Relaxed structures from a DFT study of the Σ19 (116)[1-10] symmetric tilt grain boundary in bcc Fe

They can include metastable forms and reference structures, such as a clean host or a free molecule. Learned potentials proposed many of the starting structures, and made any amorphous part.

One form of the boundary (Fe54, net moment 144.3 μB), relaxed in r2SCAN:
{"group": "Pmna", "cell": {"a": 4.054, "b": 6.247, "c": 25.594}, "sites": [["Fe", "2a", 0, 0, 0], ["Fe", "4h", 0, 0.0536, 0.4457], ["Fe", "4h", 0, 0.1002, 0.7263], ["Fe", "4h", 0, 0.1073, 0.1084], ["Fe", "4h", 0, 0.1675, 0.8212], ["Fe", "4h", 0, 0.1709, 0.338], ["Fe", "4h", 0, 0.2162, 0.6277], ["Fe", "4h", 0, 0.2169, 0.2197], ["Fe", "4h", 0, 0.2638, 0.9268], ["Fe", "4h", 0, 0.315, 0.5186], ["Fe", "4h", 0, 0.3679, 0.0361], ["Fe", "4h", 0, 0.4215, 0.4098], ["Fe", "4h", 0, 0.47, 0.1461], ["Fe", "4h", 0, 0.4808, 0.7111]]}

One form of the boundary (Fe106, net moment 284 μB), relaxed in r2SCAN:
106
Lattice="4.0538 6.2474 0 -4.0538 6.2474 0 0 0 25.2038" pbc="T T T"
Fe 0 5.443 0.009
Fe 0 11.675 0.004
Fe -2.031 7.398 0.471
Fe 2.031 7.398 0.471
Fe 0 3.118 0.944
Fe 0 9.376 0.929
Fe -2.031 5.097 1.401
Fe 2.031 5.097 1.401
Fe 0 0.82 1.869
Fe 0 7.052 1.864
Fe -2.017 9.042 2.325
Fe 2.017 9.042 2.325
Fe 0 4.751 2.791
Fe 0 11.062 2.836
Fe -2.036 6.727 3.279
Fe 2.036 6.727 3.279
Fe 0 8.732 3.649
Fe 0 2.474 3.686
Fe -1.997 4.398 4.2
Fe 1.997 4.398 4.2
Fe 0 6.41 4.66
Fe 0 0.353 4.834
Fe -1.873 8.395 5.134
Fe 1.873 8.395 5.134
Fe 0 10.271 5.573
Fe 0 3.692 5.775
Fe -1.97 6.026 5.965
Fe 1.97 6.026 5.965
Fe -2.178 3.827 7.237
Fe 2.178 3.827 7.237
Fe 0 5.58 7.237
Fe -2.893 7.917 7.237
Fe 2.893 7.917 7.237
Fe 0 8.048 7.237
Fe 0 12.012 7.237
Fe -1.97 6.026 8.51
Fe 1.97 6.026 8.51
Fe 0 3.692 8.7
Fe 0 10.271 8.901
Fe -1.873 8.395 9.341
Fe 1.873 8.395 9.341
Fe 0 0.353 9.641
Fe 0 6.41 9.815
Fe -1.997 4.398 10.275
Fe 1.997 4.398 10.275
Fe 0 2.474 10.789
Fe 0 8.732 10.825
Fe -2.036 6.727 11.196
Fe 2.036 6.727 11.196
Fe 0 11.062 11.639
Fe 0 4.751 11.684
Fe -2.017 9.042 12.15
Fe 2.017 9.042 12.15
Fe 0 0.82 12.605
Fe 0 7.052 12.61
Fe -2.031 5.097 13.073
Fe 2.031 5.097 13.073
Fe 0 3.118 13.531
Fe 0 9.376 13.546
Fe -2.031 7.398 14.003
Fe 2.031 7.398 14.003
Fe 0 5.443 14.466
Fe 0 11.675 14.471
Fe -2.017 3.453 14.927
Fe 2.017 3.453 14.927
Fe 0 1.433 15.438
Fe 0 7.743 15.393
Fe -2.036 5.768 15.881
Fe 2.036 5.768 15.881
Fe 0 3.763 16.251
Fe 0 10.021 16.288
Fe -1.997 8.097 16.802
Fe 1.997 8.097 16.802
Fe 0 6.085 17.262
Fe 0 12.142 17.435
Fe -1.873 4.1 17.736
Fe 1.873 4.1 17.736
Fe 0 2.224 18.175
Fe 0 8.803 18.377
Fe -1.97 6.469 18.567
Fe 1.97 6.469 18.567
Fe 0 0.483 19.839
Fe 0 4.447 19.839
Fe -2.893 4.578 19.839
Fe 2.893 4.578 19.839
Fe 0 6.915 19.839
Fe -2.178 8.668 19.839
Fe 2.178 8.668 19.839
Fe -1.97 6.469 21.112
Fe 1.97 6.469 21.112
Fe 0 8.803 21.302
Fe 0 2.224 21.503
Fe -1.873 4.1 21.943
Fe 1.873 4.1 21.943
Fe 0 12.142 22.243
Fe 0 6.085 22.417
Fe -1.997 8.097 22.877
Fe 1.997 8.097 22.877
Fe 0 3.763 23.427
Fe 0 10.021 23.391
Fe -2.036 5.768 23.798
Fe 2.036 5.768 23.798
Fe 0 1.433 24.24
Fe 0 7.743 24.285
Fe -2.017 3.453 24.752
Fe 2.017 3.453 24.752

One form of the boundary (Fe108, net moment 290.1 μB), relaxed in r2SCAN:
108
Lattice="4.0538 6.2474 0 -4.0538 6.2474 0 0 0 25.7872" pbc="T T T"
Fe -2.027 3.947 0.004
Fe 2.027 3.931 0.008
Fe 0.006 5.92 0.471
Fe -0.006 12.167 0.471
Fe -2.027 7.87 0.893
Fe 2.027 7.93 0.981
Fe -0.023 3.598 1.414
Fe 0.023 9.845 1.414
Fe -2.027 5.627 1.835
Fe 2.027 5.578 1.837
Fe 0.047 1.293 2.342
Fe -0.047 7.54 2.342
Fe 2.027 3.158 2.747
Fe -2.027 3.467 3.005
Fe -0.048 5.281 3.238
Fe 0.048 11.529 3.238
Fe 2.027 7.271 3.647
Fe -2.027 6.854 4.073
Fe 0.057 2.868 4.176
Fe -0.057 9.115 4.176
Fe 2.027 4.908 4.392
Fe -0.332 0.662 5.523
Fe -0.781 4.773 5.523
Fe 0.332 6.91 5.523
Fe -2.027 8.873 5.523
Fe 2.027 8.869 5.523
Fe 0.781 11.021 5.523
Fe 2.027 4.908 6.654
Fe 0.057 2.868 6.87
Fe -0.057 9.115 6.87
Fe -2.027 6.854 6.973
Fe 2.027 7.271 7.399
Fe -0.048 5.281 7.807
Fe 0.048 11.529 7.807
Fe -2.027 3.467 8.041
Fe 2.027 3.158 8.299
Fe 0.047 1.293 8.704
Fe -0.047 7.54 8.704
Fe -2.027 5.627 9.21
Fe 2.027 5.578 9.209
Fe -0.023 3.598 9.631
Fe 0.023 9.845 9.631
Fe 2.027 7.93 10.064
Fe -2.027 7.87 10.153
Fe 0.006 5.92 10.574
Fe -0.006 12.167 10.574
Fe -2.027 3.947 11.042
Fe 2.027 3.931 11.037
Fe -0.01 1.973 11.51
Fe 0.01 8.221 11.51
Fe 2.027 6.255 11.95
Fe -2.027 6.24 11.99
Fe -0.01 4.274 12.429
Fe 0.01 10.521 12.429
Fe 2.027 8.548 12.898
Fe -2.027 8.564 12.902
Fe 0.006 0.328 13.365
Fe -0.006 6.575 13.365
Fe 2.027 4.625 13.786
Fe -2.027 4.565 13.875
Fe -0.023 2.65 14.308
Fe 0.023 8.897 14.308
Fe -2.027 6.917 14.731
Fe 2.027 6.868 14.729
Fe 0.047 4.955 15.236
Fe -0.047 11.202 15.236
Fe -2.027 9.337 15.641
Fe 2.027 9.028 15.899
Fe -0.048 0.966 16.132
Fe 0.048 7.213 16.132
Fe -2.027 5.224 16.541
Fe 2.027 5.641 16.967
Fe 0.057 3.379 17.07
Fe -0.057 9.627 17.07
Fe -2.027 7.587 17.286
Fe -0.781 1.474 18.416
Fe -2.027 3.626 18.416
Fe 2.027 3.622 18.416
Fe -0.332 5.585 18.416
Fe 0.781 7.721 18.416
Fe 0.332 11.833 18.416
Fe -2.027 7.587 19.547
Fe 0.057 3.379 19.763
Fe -0.057 9.627 19.763
Fe 2.027 5.641 19.866
Fe -2.027 5.224 20.292
Fe -0.048 0.966 20.701
Fe 0.048 7.213 20.701
Fe 2.027 9.028 20.934
Fe -2.027 9.337 21.192
Fe 0.047 4.955 21.597
Fe -0.047 11.202 21.597
Fe -2.027 6.917 22.102
Fe 2.027 6.868 22.104
Fe -0.023 2.65 22.525
Fe 0.023 8.897 22.525
Fe -2.027 4.565 22.958
Fe 2.027 4.625 23.047
Fe 0.006 0.328 23.468
Fe -0.006 6.575 23.468
Fe 2.027 8.548 23.935
Fe -2.027 8.564 23.931
Fe -0.01 4.274 24.404
Fe 0.01 10.521 24.404
Fe -2.027 6.24 24.843
Fe 2.027 6.255 24.883
Fe -0.01 1.973 25.323
Fe 0.01 8.221 25.323

The cleaved cell (Fe54, net moment 146.6 μB), relaxed in r2SCAN:
54
Lattice="4.0538 0 0 0 6.2474 0 0 0 38.5944" pbc="T T F"
Fe 3.041 3.622 6.924
Fe 1.014 1.786 7.378
Fe 3.041 6.061 7.779
Fe 1.014 4.166 8.187
Fe 3.041 2.122 8.71
Fe 1.014 0.184 9.183
Fe 3.041 4.452 9.625
Fe 1.014 2.486 10.111
Fe 3.041 0.504 10.585
Fe 1.014 4.782 11.031
Fe 3.041 2.81 11.505
Fe 1.014 0.837 11.976
Fe 3.041 5.106 12.426
Fe 1.014 3.138 12.898
Fe 3.041 1.166 13.369
Fe 1.014 5.433 13.826
Fe 3.041 3.468 14.287
Fe 1.014 1.485 14.769
Fe 3.041 5.766 15.208
Fe 1.014 3.801 15.673
Fe 3.041 1.781 16.163
Fe 1.014 6.065 16.634
Fe 3.041 4.197 17.045
Fe 1.014 2.081 17.473
Fe 3.041 0.127 18.3
Fe 1.014 4.486 18.521
Fe 3.041 2.504 18.692
Fe 1.014 2.504 19.902
Fe 3.041 4.486 20.074
Fe 1.014 0.127 20.294
Fe 3.041 2.081 21.121
Fe 1.014 4.197 21.55
Fe 3.041 6.065 21.961
Fe 1.014 1.781 22.431
Fe 3.041 3.801 22.921
Fe 1.014 5.766 23.386
Fe 3.041 1.485 23.826
Fe 1.014 3.468 24.307
Fe 3.041 5.433 24.769
Fe 1.014 1.166 25.225
Fe 3.041 3.138 25.696
Fe 1.014 5.106 26.169
Fe 3.041 0.837 26.618
Fe 1.014 2.81 27.09
Fe 3.041 4.782 27.563
Fe 1.014 0.504 28.009
Fe 3.041 2.486 28.483
Fe 1.014 4.452 28.969
Fe 3.041 0.184 29.412
Fe 1.014 2.122 29.885
Fe 3.041 4.166 30.407
Fe 1.014 6.061 30.815
Fe 3.041 1.786 31.217
Fe 1.014 3.622 31.67
